Relaxed crystal structures

La3Ga5O12 (Ia-3d), relaxed in r2SCAN:
{"group": "Ia-3d", "cell": {"a": 12.662}, "sites": [["La", "24c", 0.125, 0, 0.25], ["Ga", "16a", 0, 0, 0], ["Ga", "24d", 0.375, 0, 0.25], ["O", "96h", 0.0314, 0.0498, 0.6478]]}

La2Zr2O7 (Fd-3m), relaxed in r2SCAN:
{"group": "Fd-3m", "origin": 2, "cell": {"a": 10.814}, "sites": [["La", "16c", 0, 0, 0], ["Zr", "16d", 0.5, 0.5, 0.5], ["O", "8a", 0.125, 0.125, 0.125], ["O", "48f", 0.4184, 0.125, 0.125]]}

BaLaAlO4 (P212121), relaxed in r2SCAN:
{"group": "P2_12_12_1", "cell": {"a": 5.831, "b": 7.279, "c": 9.86}, "sites": [["Ba", "4a", 0.0126, 0.0859, 0.419], ["La", "4a", 0.0157, 0.2472, 0.8028], ["Al", "4a", 0.0174, 0.5271, 0.4161], ["O", "4a", 0.0053, 0.4154, 0.5753], ["O", "4a", 0.1177, 0.7496, 0.4492], ["O", "4a", 0.2414, 0.4359, 0.3159], ["O", "4a", 0.2409, 0.9874, 0.1726]]}

La2O3 (P-3m1), relaxed in r2SCAN:
{"group": "P-3m1", "cell": {"a": 3.935, "c": 6.126}, "sites": [["La", "2d", "1/3", "2/3", 0.2461], ["O", "1a", 0, 0, 0], ["O", "2d", "1/3", "2/3", 0.6461]]}

BaLaGaO4 (P212121), relaxed in r2SCAN:
{"group": "P2_12_12_1", "cell": {"a": 5.913, "b": 7.264, "c": 10.011}, "sites": [["Ba", "4a", 0.0096, 0.0812, 0.4206], ["La", "4a", 0.0146, 0.2469, 0.7997], ["Ga", "4a", 0.0143, 0.5317, 0.4158], ["O", "4a", 0.0016, 0.4007, 0.5746], ["O", "4a", 0.1474, 0.7516, 0.4633], ["O", "4a", 0.2416, 0.4421, 0.3044], ["O", "4a", 0.2456, 0.9879, 0.1808]]}

SrLa2Al2O7 (I4/mmm), relaxed in r2SCAN:
{"group": "I4/mmm", "cell": {"a": 3.751, "c": 20.582}, "sites": [["Sr", "2a", 0, 0, 0], ["La", "4e", 0, 0, 0.1801], ["Al", "4e", 0, 0, 0.4107], ["O", "2b", 0, 0, 0.5], ["O", "4e", 0, 0, 0.2992], ["O", "8g", 0, 0.5, 0.099]]}

La2Hf2O7 (Fd-3m), relaxed in r2SCAN:
{"group": "Fd-3m", "origin": 2, "cell": {"a": 10.773}, "sites": [["La", "16c", 0, 0, 0], ["Hf", "16d", 0.5, 0.5, 0.5], ["O", "8a", 0.125, 0.125, 0.125], ["O", "48f", 0.42, 0.125, 0.125]]}

BaLa2O4 (Pnma), relaxed in r2SCAN:
{"group": "Pnma", "cell": {"a": 10.715, "b": 3.703, "c": 12.652}, "sites": [["Ba", "4c", 0.2508, 0.25, 0.1456], ["La", "4c", 0.0733, 0.25, 0.8851], ["La", "4c", 0.0844, 0.25, 0.3886], ["O", "4c", 0.0684, 0.25, 0.5778], ["O", "4c", 0.2852, 0.25, 0.8219], ["O", "4c", 0.3726, 0.25, 0.5164], ["O", "4c", 0.4915, 0.25, 0.2837]]}
